Relaxed structures: Mg2CdI6

Hydrostatic pressure was applied to Mg2CdI6. The atoms and the lattice relaxed at each pressure.

Mg2CdI6 (C2/m), relaxed in rev-vdW-DF2 (VASP):
{"group": "C2/m", "cell": {"a": 18.321, "b": 4.194, "c": 8.427, "beta": 103.5}, "sites": [["Cd", "2a", 0, 0, 0], ["I", "4i", 0.0026, 0.5, 0.2553], ["I", "4i", 0.1681, 0, 0.5792], ["I", "4i", 0.1687, 0, 0.0911], ["Mg", "4i", 0.1674, 0.5, 0.3345]]}

Mg2CdI6 (C2/m), relaxed in r2SCAN+D3(BJ) (VASP):
{"group": "C2/m", "cell": {"a": 18.372, "b": 4.185, "c": 8.458, "beta": 103.95}, "sites": [["Cd", "2a", 0, 0, 0], ["I", "4i", 0.0033, 0.5, 0.2533], ["I", "4i", 0.168, 0, 0.0929], ["I", "4i", 0.1689, 0, 0.5773], ["Mg", "4i", 0.1673, 0.5, 0.3346]]}

Mg2CdI6 (C2/m), relaxed in LDA (SIESTA):
{"group": "C2/m", "cell": {"a": 17.888, "b": 4.117, "c": 8.222, "beta": 103.12}, "sites": [["Cd", "2a", 0, 0, 0], ["I", "4i", 0.0008, 0.5, 0.2557], ["I", "4i", 0.1666, 0, 0.5827], ["I", "4i", 0.1692, 0, 0.0864], ["Mg", "4i", 0.1671, 0.5, 0.334]]}

Mg2CdI6 (C2/m), at 2 GPa, relaxed in HSE06+D3 (VASP):
{"group": "C2/m", "cell": {"a": 17.784, "b": 4.105, "c": 8.167, "beta": 102.63}, "sites": [["Cd", "2a", 0, 0, 0], ["I", "4i", 0.0013, 0.5, 0.2594], ["I", "4i", 0.1669, 0, 0.5829], ["I", "4i", 0.1703, 0, 0.0884], ["Mg", "4i", 0.1674, 0.5, 0.335]]}

Mg2CdI6 (C2/m), at 2 GPa, relaxed in rev-vdW-DF2 (VASP):
{"group": "C2/m", "cell": {"a": 17.711, "b": 4.105, "c": 8.131, "beta": 102.28}, "sites": [["Cd", "2a", 0, 0, 0], ["I", "4i", 0.0002, 0.5, 0.7382], ["I", "4i", 0.1658, 0, 0.5857], ["I", "4i", 0.1712, 0, 0.0855], ["Mg", "4i", 0.1671, 0.5, 0.3348]]}

Mg2CdI6 (C2/m), at 2 GPa, relaxed in r2SCAN+D3(BJ) (VASP):
{"group": "C2/m", "cell": {"a": 17.744, "b": 4.102, "c": 8.148, "beta": 102.5}, "sites": [["Cd", "2a", 0, 0, 0], ["I", "4i", 0.0006, 0.5, 0.2601], ["I", "4i", 0.1665, 0, 0.5839], ["I", "4i", 0.1706, 0, 0.087], ["Mg", "4i", 0.1673, 0.5, 0.3348]]}

Mg2CdI6 (C2/m), at 2 GPa, relaxed in LDA (SIESTA):
{"group": "C2/m", "cell": {"a": 17.415, "b": 4.042, "c": 7.992, "beta": 102.29}, "sites": [["Cd", "2a", 0, 0, 0], ["I", "4i", 0.0014, 0.5, 0.7388], ["I", "4i", 0.1648, 0, 0.5879], ["I", "4i", 0.1712, 0, 0.0821], ["Mg", "4i", 0.1669, 0.5, 0.3343]]}

Mg2CdI6 (C2/m), at 4 GPa, relaxed in HSE06+D3 (VASP):
{"group": "C2/m", "cell": {"a": 17.379, "b": 4.036, "c": 7.976, "beta": 102.04}, "sites": [["Cd", "2a", 0, 0, 0], ["I", "4i", 0.0005, 0.5, 0.7363], ["I", "4i", 0.1654, 0, 0.5871], ["I", "4i", 0.1719, 0, 0.0849], ["Mg", "4i", 0.1672, 0.5, 0.3353]]}

Mg2CdI6 (C2/m), at 4 GPa, relaxed in rev-vdW-DF2 (VASP):
{"group": "C2/m", "cell": {"a": 17.361, "b": 4.035, "c": 7.97, "beta": 102.02}, "sites": [["Cd", "2a", 0, 0, 0], ["I", "4i", 0.0016, 0.5, 0.7348], ["I", "4i", 0.1647, 0, 0.589], ["I", "4i", 0.1726, 0, 0.0827], ["Mg", "4i", 0.1668, 0.5, 0.335]]}

Mg2CdI6 (C2/m), at 4 GPa, relaxed in r2SCAN+D3(BJ) (VASP):
{"group": "C2/m", "cell": {"a": 17.391, "b": 4.037, "c": 7.984, "beta": 102.13}, "sites": [["Cd", "2a", 0, 0, 0], ["I", "4i", 0.0009, 0.5, 0.7364], ["I", "4i", 0.1653, 0, 0.5873], ["I", "4i", 0.1719, 0, 0.0842], ["Mg", "4i", 0.1669, 0.5, 0.335]]}

Mg2CdI6 (C2/m), at 4 GPa, relaxed in LDA (SIESTA):
{"group": "C2/m", "cell": {"a": 17.117, "b": 3.981, "c": 7.856, "beta": 102.13}, "sites": [["Cd", "2a", 0, 0, 0], ["I", "4i", 0.0026, 0.5, 0.7357], ["I", "4i", 0.1638, 0, 0.5906], ["I", "4i", 0.1725, 0, 0.0798], ["Mg", "4i", 0.1667, 0.5, 0.3343]]}

Mg2CdI6 (C2/m), at 8 GPa, relaxed in HSE06+D3 (VASP):
{"group": "C2/m", "cell": {"a": 16.887, "b": 3.927, "c": 7.751, "beta": 101.92}, "sites": [["Cd", "2a", 0, 0, 0], ["I", "4i", 0.0026, 0.5, 0.7316], ["I", "4i", 0.1639, 0, 0.5917], ["I", "4i", 0.1738, 0, 0.081], ["Mg", "4i", 0.1668, 0.5, 0.3354]]}

Mg2CdI6 (C2/m), at 8 GPa, relaxed in rev-vdW-DF2 (VASP):
{"group": "C2/m", "cell": {"a": 16.907, "b": 3.927, "c": 7.767, "beta": 102.13}, "sites": [["Cd", "2a", 0, 0, 0], ["I", "4i", 0.0034, 0.5, 0.7307], ["I", "4i", 0.1634, 0, 0.5928], ["I", "4i", 0.1742, 0, 0.0794], ["Mg", "4i", 0.1665, 0.5, 0.335]]}

Mg2CdI6 (C2/m), at 8 GPa, relaxed in r2SCAN+D3(BJ) (VASP):
{"group": "C2/m", "cell": {"a": 16.934, "b": 3.933, "c": 7.777, "beta": 102.09}, "sites": [["Cd", "2a", 0, 0, 0], ["I", "4i", 0.0027, 0.5, 0.7322], ["I", "4i", 0.1641, 0, 0.5912], ["I", "4i", 0.1735, 0, 0.0809], ["Mg", "4i", 0.1666, 0.5, 0.3351]]}

Mg2CdI6 (C2/m), at 8 GPa, relaxed in LDA (SIESTA):
{"group": "C2/m", "cell": {"a": 16.72, "b": 3.882, "c": 7.679, "beta": 102.33}, "sites": [["Cd", "2a", 0, 0, 0], ["I", "4i", 0.0042, 0.5, 0.7319], ["I", "4i", 0.1628, 0, 0.5939], ["I", "4i", 0.174, 0, 0.0772], ["Mg", "4i", 0.1663, 0.5, 0.3343]]}
